Relaxed surfaces of LiTlTe2 (I-42d)

Miller indices refer to the conventional cell with roughly a = 6.5 Å, c = 12.8 Å. A slab's termination, or an adsorbate's site, needn't be the most stable one. Unless it was free, the lattice is the bulk crystal's, which may come from another functional.

A (001) slab (8 Li, 16 Te and 8 Tl atoms), relaxed in r2SCAN+rVV10:
32
Lattice="6.4545 0 0 0 12.909 0 0 0 27.3082" pbc="T T F"
Te 4.258 2.32 7.165
Te 2.196 4.134 7.165
Tl 0 9.682 8.157
Tl 0 3.227 8.972
Li 3.574 0.487 9.116
Li 2.881 5.968 9.116
Te 1.67 8.096 10.217
Te 4.785 11.268 10.217
Te 1.611 1.52 10.588
Te 4.844 4.935 10.588
Li 3.227 9.682 11.797
Li 3.227 3.227 12.073
Tl 0.097 6.702 12.11
Tl 6.358 12.661 12.11
Te 4.841 1.619 13.654
Te 1.614 4.835 13.654
Te 4.841 8.397 13.654
Te 1.614 10.966 13.654
Li 0 3.227 15.235
Tl 3.131 6.702 15.198
Tl 3.324 12.661 15.198
Li 0 9.682 15.511
Te 1.616 1.52 16.72
Te 4.838 4.935 16.72
Te 1.557 8.096 17.091
Te 4.897 11.268 17.091
Li 6.108 0.487 18.192
Li 0.347 5.968 18.192
Tl 3.227 3.227 18.336
Tl 3.227 9.682 19.152
Te 5.424 2.32 20.144
Te 1.031 4.134 20.144

A (101) slab (12 Li, 24 Te and 12 Tl atoms), relaxed in r2SCAN+rVV10:
48
Lattice="6.4545 0 0 0 14.4319 0 0 0 31.719" pbc="T T F"
Te 1.99 11.242 7.416
Te 1.392 6.428 8.294
Te 4.013 12.957 8.324
Tl 2.715 8.786 8.582
Li 6.208 11.418 9.207
Tl 6.315 0.303 9.381
Li 2.998 4.718 9.612
Te 2.031 2.22 10.201
Te 5.047 9.169 10.19
Li 0.25 6.996 10.705
Li 3.212 14.169 10.726
Te 1.477 12.166 11.417
Te 5.006 5.031 11.484
Tl 0.265 2.874 12.332
Tl 3.339 10.096 12.292
Te 4.904 0.646 12.777
Te 1.609 7.881 12.93
Tl 3.358 5.744 13.717
Tl 0.065 12.926 13.768
Te 4.819 10.786 14.626
Te 1.729 3.584 14.676
Li 3.353 1.406 14.942
Li 0.007 8.643 15.012
Te 1.849 13.725 15.837
Te 5.076 6.479 15.882
Li 3.235 11.561 16.707
Li 0.126 4.365 16.777
Te 4.956 2.188 17.043
Te 1.592 9.418 17.093
Tl 0.131 0.028 18.002
Tl 3.292 7.278 17.951
Te 4.837 12.323 18.789
Te 1.677 5.126 18.941
Tl 3.492 2.897 19.387
Tl 0.111 10.108 19.427
Te 1.779 0.74 20.235
Te 4.705 8.037 20.302
Li 6.44 6.035 20.993
Li 3.477 13.208 21.014
Te 5.258 3.551 21.518
Te 1.82 11.035 21.529
Li 6.225 1.054 22.107
Tl 3.088 5.469 22.338
Li 2.98 8.786 22.512
Tl 5.942 11.417 23.137
Te 0.786 7.247 23.395
Te 4.619 13.776 23.425
Te 5.218 8.962 24.303

A (110) slab (6 Li, 12 Te and 6 Tl atoms), relaxed in r2SCAN+rVV10:
24
Lattice="7.9048 0 0 -2.6345 7.4528 0 0 0 25.9697" pbc="T T F"
Te 3.96 2.915 6.899
Te -1.393 6.491 7.161
Li 6.393 3.761 7.72
Tl 3.658 0.385 7.824
Li 2.824 3.659 9.268
Te 0.196 2.785 9.599
Tl 5.269 7.375 9.568
Te 2.589 6.364 9.671
Te 3.978 2.711 11.641
Tl -1.233 3.655 11.938
Te -1.243 6.522 11.929
Li 1.342 7.423 11.876
Tl 2.719 3.655 14.032
Te 2.71 6.522 14.041
Li -2.611 7.423 14.094
Te 0.026 2.711 14.329
Te -1.364 6.364 16.299
Te 4.149 2.785 16.37
Tl 1.317 7.375 16.402
Li -1.128 3.659 16.701
Tl 7.61 0.385 18.146
Li 2.441 3.761 18.25
Te 2.56 6.491 18.809
Te 0.008 2.915 19.071

A (100) slab (8 Li, 16 Te and 8 Tl atoms), relaxed in r2SCAN+rVV10:
32
Lattice="6.4545 0 0 0 12.9082 0 0 0 27.309" pbc="T T F"
Li 2.95 3.012 8.091
Tl 5.732 7.781 8.272
Te 2.654 9.022 8.638
Te 4.759 4.814 8.694
Te 1.189 1.179 8.826
Te 4.568 11.048 8.826
Li 3.321 6.681 10.321
Tl 6.341 3.206 10.431
Li 0.345 9.918 10.353
Tl 3.159 12.876 10.569
Te 1.758 4.933 11.809
Te 5.109 8.166 11.881
Te 4.774 1.61 12.239
Te 1.52 11.313 12.307
Li 3.076 3.275 13.51
Tl 0.166 6.465 13.632
Tl 3.393 9.67 13.677
Li 6.303 12.86 13.799
Te 4.747 4.822 15.002
Te 1.547 1.617 15.069
Te 1.882 7.969 15.428
Te 4.986 11.202 15.5
Tl 6.386 3.259 16.74
Tl 3.114 0.021 16.878
Li 3.572 6.217 16.956
Li 0.094 9.454 16.988
Te 4.416 2.049 18.483
Te 1.34 5.088 18.483
Te 1.532 11.321 18.615
Te 5.881 7.113 18.671
Tl 2.505 8.355 19.037
Li 6.177 0.215 19.218

A (101) slab (6 Li, 12 Te and 6 Tl atoms), relaxed in r2SCAN+rVV10 with the first 12 atoms held:
24
Lattice="6.4545 0 0 -3.2272 7.216 0 0 0 31.0984" pbc="T T F"
Tl 0 1.443 11.53
Te 1.614 6.444 12.352
Li 3.227 4.329 12.973
Te 1.727 2.164 13.695
Li 3.227 0 14.416
Te -1.614 5.101 15.037
Tl 0 2.886 15.859
Te 4.728 0.721 16.581
Tl 3.227 5.772 17.303
Te 1.614 3.557 18.125
Li 3.227 1.443 18.746
Te -1.501 6.494 19.468
Te 1.285 4.942 7.568
Li 3.206 6.689 7.786
Li 2.91 3.186 8.837
Te 1.701 0.779 9.313
Tl 0.162 5.704 10.005
Te 4.757 3.639 10.81
Li 0.074 4.477 20.25
Te 5.039 2.271 20.771
Tl 3.128 7.121 21.63
Tl 2.567 2.916 22.225
Te 0.887 5.546 22.763
Te 2.146 0.182 23.584

A (314) slab (12 Li, 24 Te and 12 Tl atoms), relaxed in r2SCAN+rVV10 with the first 16 atoms held:
48
Lattice="7.9048 0 0 -2.6345 19.7187 0 0 0 24.0082" pbc="T T F"
Tl 5.27 7.042 10.68
Te 3.998 9.606 10.65
Li 0 16.902 10.68
Te -1.364 19.268 10.71
Te 5.316 1.711 11.452
Tl 1.317 9.155 11.543
Li 3.952 19.015 11.543
Te -0.046 11.669 11.633
Tl 2.634 1.409 12.405
Te 1.363 3.972 12.375
Li 5.27 11.268 12.405
Te 3.906 13.634 12.435
Te 0.046 15.796 13.177
Tl 6.587 3.521 13.268
Li 1.317 13.381 13.268
Te 5.223 6.035 13.358
Tl 1.283 16.146 6.936
Te -1.377 10.947 6.953
Te 0.659 3.156 7.711
Te 2.507 13.057 7.781
Te 2.032 19.481 7.753
Li -0.941 8.502 7.891
Li 4.114 10.791 8.158
Tl 2.187 1.049 8.488
Te 4.451 5.401 8.604
Te -1.291 15.248 8.815
Tl -0.166 12.538 8.886
Li 6.104 3.209 9.158
Li 1.916 4.815 9.577
Te 2.482 17.513 9.649
Tl 4.085 14.357 9.712
Te 0.194 7.165 9.924
Tl 5.261 15.823 13.917
Te 3.756 18.159 14.132
Li 2.47 5.816 14.153
Te 1.333 8.406 14.365
Te 5.733 9.936 14.893
Te 2.892 0.594 15.108
Li 1.694 3.015 15.186
Li 6.856 7.141 15.235
Tl 3.046 10.53 15.185
Li 0.197 0.265 15.297
Tl -0.785 12.52 15.5
Tl 1.176 17.253 15.784
Te 2.315 13.165 16.045
Te 6.82 2.922 16.059
Te 0.545 5.132 16.478
Te 4.846 14.28 16.492

A (102) slab (10 Li, 20 Te and 10 Tl atoms), relaxed in r2SCAN+rVV10:
40
Lattice="6.4545 0 0 0 18.2555 0 0 0 23.6874" pbc="T T F"
Te 1.561 9.041 6.91
Te 1.44 13.657 7.021
Te 1.693 18.135 7.124
Te 1.535 4.435 7.151
Li 2.978 6.811 7.406
Li 2.869 11.348 7.449
Tl 2.925 15.684 8.023
Tl 2.937 2.184 8.078
Tl 0.235 9.132 9.319
Te 4.944 11.456 9.279
Li 0.115 18.195 9.427
Te 4.764 6.924 9.469
Li 0.181 13.598 9.461
Tl 0.043 4.717 9.59
Te 5.099 15.924 9.761
Te 5.056 2.195 9.885
Tl 3.349 11.402 11.607
Li 3.249 6.928 11.723
Te 1.611 0.003 11.801
Te 1.818 4.564 11.844
Te 1.615 13.692 11.844
Te 1.611 9.124 11.886
Li 3.249 2.2 11.965
Tl 3.349 15.981 12.081
Te 5.056 6.932 13.803
Te 5.099 11.46 13.926
Tl 0.043 4.41 14.097
Te 4.764 2.204 14.218
Li 0.181 13.785 14.227
Li 0.115 9.189 14.26
Te 4.944 15.927 14.409
Tl 0.235 18.251 14.369
Tl 2.937 6.943 15.61
Tl 2.925 11.699 15.665
Li 2.869 16.035 16.238
Li 2.978 2.317 16.281
Te 1.535 4.693 16.537
Te 1.693 9.248 16.564
Te 1.44 13.726 16.667
Te 1.561 0.086 16.778

A (105) slab (20 Li, 40 Te and 20 Tl atoms), relaxed in r2SCAN+rVV10 with the first 30 atoms held:
80
Lattice="6.4545 0 0 0 34.7582 0 0 0 26.385" pbc="T T F"
Tl 0 8.989 11.095
Tl 3.227 26.368 11.095
Te 1.614 4 11.353
Te 4.841 21.379 11.353
Li 3.227 16.18 11.694
Li 0 33.559 11.694
Te 4.728 11.086 11.994
Te 1.501 28.465 11.994
Li 3.227 5.992 12.294
Li 0 23.371 12.294
Te 4.841 0.793 12.635
Te 1.614 18.172 12.635
Tl 0 13.183 12.893
Tl 3.227 30.563 12.893
Te 1.727 8.09 13.193
Te 4.954 25.469 13.193
Tl 0 2.996 13.492
Tl 3.227 20.375 13.492
Te 4.841 15.386 13.75
Te 1.614 32.765 13.75
Li 3.227 10.187 14.091
Li 0 27.566 14.091
Te 4.728 5.093 14.391
Te 1.501 22.472 14.391
Li 3.227 -0.001 14.691
Li 0 17.378 14.691
Te 1.614 12.18 15.032
Te 4.841 29.559 15.032
Tl 0 7.191 15.29
Tl 3.227 24.57 15.29
Te 2.698 3.861 7.022
Tl 0.803 26.063 7.332
Li 0.886 1.904 7.738
Te 2.416 28.865 7.85
Te 5.636 11.856 7.853
Te 1.369 20.296 8.115
Li 3.439 18.668 8.184
Tl 3.352 32.193 8.208
Te 4.697 2.705 8.503
Te 1.18 10.183 8.665
Tl 1.711 6.351 8.801
Te 4.615 27.59 8.879
Tl 6.156 14.387 9.213
Te 1.257 34.481 9.368
Li 2.717 22.177 9.621
Li 3.326 11.715 9.739
Te 4.917 16.966 9.664
Li 0.115 29.468 9.898
Te 4.614 7.092 10.013
Te 1.348 24.501 10.064
Li 5.615 4.605 10.255
Tl 0.192 19.296 10.419
Tl 3.023 1.517 10.589
Te 4.893 31.523 10.802
Te 1.984 13.924 10.86
Te 5.211 19.634 15.525
Te 1.666 2.035 15.583
Tl 6.251 32.042 15.796
Tl 3.419 14.262 15.966
Li 2.387 28.953 16.13
Te 4.575 9.058 16.321
Te 1.387 26.466 16.372
Li 3.342 4.09 16.487
Li 0.099 21.843 16.646
Te 1.69 16.593 16.721
Li 5.944 11.381 16.764
Te 4.484 33.835 17.017
Tl 2.929 19.171 17.172
Te 1.388 5.968 17.506
Tl 4.939 27.208 17.584
Te 4.407 23.375 17.72
Te 1.469 30.854 17.883
Tl 0.125 1.365 18.177
Li 0.212 14.89 18.202
Te 4.597 13.262 18.27
Te 5.643 4.693 18.535
Te 2.409 21.702 18.532
Li 4.113 31.655 18.647
Tl 4.03 7.496 19.053
Te 5.925 29.697 19.363

A (321) slab (12 Li, 24 Te and 12 Tl atoms), relaxed in r2SCAN+rVV10 with the first 19 atoms held:
48
Lattice="7.9048 0 0 2.6338 19.1829 0 0 0 24.9105" pbc="T T F"
Te 2.681 5.528 10.458
Li 9.221 16.106 10.618
Te 6.632 16.967 10.746
Tl 2.634 8.325 11.061
Te 7.858 9.312 11.221
Tl 3.952 0.543 11.504
Te 1.271 1.492 11.819
Li 7.904 11.944 11.948
Te 5.315 12.767 12.231
Li 1.317 4.162 12.391
Te 6.633 5.023 12.52
Tl 5.269 15.564 12.834
Te 2.588 16.551 12.994
Tl 6.587 7.782 13.278
Te 3.906 8.731 13.592
Li 0 0 13.721
Te 5.316 0.823 14.005
Li 3.952 11.401 14.164
Te 9.268 12.262 14.293
Tl 9.055 13.998 6.924
Te 2.201 2.179 7.717
Te 4.387 14.389 7.69
Te 6.447 5.811 7.803
Te 2.741 16.64 8.117
Li 5.394 16.858 8.424
Tl 0.908 4.674 8.488
Te 3.904 9.778 8.945
Te 4.626 1.976 9.011
Li 6.336 8.267 9.151
Tl 7.778 0.467 9.348
Tl 3.605 12.513 9.911
Li 5.253 4.661 10.03
Te 8.847 13.404 9.987
Tl 5.149 3.679 14.646
Te 2.499 4.647 14.819
Tl 9.308 15.082 15.121
Li 2.446 7.243 15.244
Te 6.591 15.958 15.343
Li 6.004 18.642 15.565
Te 7.895 8.256 15.807
Tl 7.254 11.109 15.801
Tl 0.977 2.302 16.049
Te 3.42 18.536 16.557
Li 4.944 14.318 16.741
Te 4.825 11.613 16.832
Li 6.697 6.258 17.102
Te 6.39 3.677 17.177
Te 2.797 15.867 17.441

A (114) slab (8 Li, 16 Te and 8 Tl atoms), relaxed in r2SCAN+rVV10 with the first 16 atoms held:
32
Lattice="9.128 0 0 4.564 11.1793 0 0 0 23.7144" pbc="T T F"
Te 4.644 2.86 9.835
Li 0 0 9.881
Tl 4.564 0 9.881
Te 9.048 2.73 9.927
Tl 2.282 3.726 11.198
Li 6.846 3.726 11.198
Te 6.926 6.456 11.245
Te 11.33 6.586 11.152
Tl 4.564 7.453 12.516
Li 9.128 7.453 12.516
Te 4.644 10.313 12.47
Te 9.048 10.182 12.562
Li 2.282 0 13.833
Tl 6.846 0 13.833
Te 6.766 2.86 13.787
Te 2.362 2.729 13.88
Te 5.121 6.654 6.88
Te 9.679 7.766 7.318
Li 4.594 4.198 7.56
Tl 8.51 4.825 7.726
Te 11.123 9.985 8.183
Te 6.739 10.632 8.435
Li 3.036 7.279 8.601
Tl 6.909 7.849 8.688
Tl 9.144 4.216 14.512
Li 4.553 3.968 14.897
Te 4.718 6.555 15.203
Te 9.097 6.868 15.244
Li 11.595 7.762 15.832
Te 5.551 10.941 16.51
Te 11.993 10.451 16.554
Tl 6.591 7.974 17.217

A (111) slab (20 Li, 40 Te and 20 Tl atoms), relaxed in r2SCAN+rVV10 with the first 28 atoms held:
80
Lattice="9.128 0 0 0 27.3825 0 0 0 25.1574" pbc="T T F"
Te 2.202 10.675 10.89
Te 6.766 24.366 10.89
Te 6.926 10.622 11.04
Te 2.362 24.313 11.04
Li 0 12.17 11.503
Tl 4.564 12.17 11.503
Tl 0 25.861 11.503
Li 4.564 25.861 11.503
Te 4.644 6.872 11.966
Te 0.08 20.563 11.966
Te 9.048 6.819 12.116
Te 4.484 20.51 12.116
Tl 2.282 8.367 12.579
Li 6.846 8.367 12.579
Li 2.282 22.058 12.579
Tl 6.846 22.058 12.579
Te 2.202 3.069 13.041
Te 6.766 16.76 13.041
Te 6.926 3.016 13.192
Te 2.362 16.707 13.192
Li 0 4.564 13.654
Tl 4.564 4.564 13.654
Tl 0 18.255 13.654
Li 4.564 18.255 13.654
Te 0.08 12.957 14.117
Te 4.644 26.648 14.117
Te 4.484 12.904 14.268
Te 9.048 26.595 14.268
Te 8.818 24.269 7.039
Tl 2.451 1.497 7.389
Te 4.608 8.076 7.42
Te 4.225 21.969 7.59
Te 0.187 8.108 7.751
Tl 1.963 23.424 8.312
Te 6.702 18.209 8.442
Li 6.749 22.998 8.393
Li 7.582 26.348 8.535
Te 6.864 4.51 8.619
Li 2.53 9.292 8.585
Tl 6.801 9.005 8.711
Te 2.069 18.16 8.736
Te 2.559 4.188 9.081
Li 4.582 6.018 9.24
Tl 0.216 5.71 9.312
Tl 4.478 19.559 9.352
Te 4.82 0.424 9.512
Te 4.555 14.334 9.673
Li 8.833 19.119 9.698
Te 0.136 0.809 9.868
Li 6.67 16.113 10.267
Tl 6.752 2.322 10.361
Tl 2.291 15.891 10.43
Li 2.676 1.906 10.632
Te 8.935 14.541 10.609
Tl 2.277 0.78 14.676
Tl 6.853 14.494 14.729
Li 6.806 0.823 14.756
Li 2.257 14.517 14.895
Tl 4.253 23.995 15.094
Li 0.075 24.126 15.31
Te 6.267 8.804 15.355
Te 2.081 22.357 15.414
Te 6.825 22.804 15.411
Te 1.979 8.87 15.46
Tl 8.404 6.785 15.563
Li 4.154 10.581 15.614
Tl 8.553 10.644 15.707
Te 4.379 18.975 16.325
Te 5.099 5.411 16.391
Te 9.109 19.125 16.367
Li 6.705 20.192 16.356
Te 0.775 4.305 16.622
Li 2.528 6.408 16.553
Te 5.007 2.787 17.241
Tl 4.422 16.349 17.213
Li 0.094 16.527 17.255
Te 2.3 2.073 17.384
Te 6.905 14.954 17.52
Te 2.198 14.817 17.624
Tl 2.255 20.42 18.058

A (323) slab (14 Li, 28 Te and 14 Tl atoms), relaxed in r2SCAN+rVV10 with the first 21 atoms held:
56
Lattice="12.075 0 0 -5.1743 13.4725 0 0 0 25.7052" pbc="T T F"
Te 3.48 2.164 10.948
Tl -2.587 12.92 11.068
Te -0.772 3.569 11.216
Tl 10.35 0.884 11.481
Te 6.87 4.904 11.601
Li 6.038 2.319 11.894
Te 2.497 6.37 12.158
Li 1.725 3.755 12.307
Te -1.695 7.906 12.601
Tl 9.488 5.19 12.72
Te 6.128 9.311 12.869
Tl 5.175 6.626 13.134
Te 1.695 10.646 13.253
Li 0.863 8.062 13.547
Te -2.678 12.113 13.811
Li -3.45 9.497 13.96
Te 10.38 0.176 14.253
Tl 4.313 10.933 14.373
Te 6.128 1.581 14.522
Tl 0 12.368 14.786
Te 1.695 2.916 14.906
Te 0.335 2.809 7.142
Te 8.646 5.651 7.537
Te 4.162 5.709 7.836
Li 0.489 0.3 7.915
Tl 8.889 2.56 8.089
Te 0.189 7.169 8.247
Te 8.022 8.253 8.344
Tl 2.589 3.537 8.567
Li -0.954 4.8 8.659
Li 6.516 5.93 9.148
Te 3.656 10.202 9.201
Tl 2.687 7.645 9.471
Te -0.773 11.433 9.511
Tl -1.595 8.703 9.796
Li 6.063 9.622 10.116
Te 6.844 12.394 10.126
Te 7.751 0.8 10.39
Li 1.812 11.615 10.563
Li 0.891 0.342 15.22
Tl 4.288 3.436 15.415
Te 9.503 4.261 15.425
Li 8.697 1.718 15.735
Te 5.298 5.964 16.048
Te 0.734 7.009 16.156
Li 7.965 6.157 16.352
Li 3.276 7.558 16.654
Te -3.276 8.78 16.734
Tl -0.392 9.327 17.027
Te 4.187 10.045 17.163
Tl 6.933 10.774 17.347
Tl -0.156 3.998 17.353
Te 0.02 11.981 17.697
Li 2.825 12.239 17.892
Te 0.19 0.015 18.043
Te 9.69 0.883 18.326
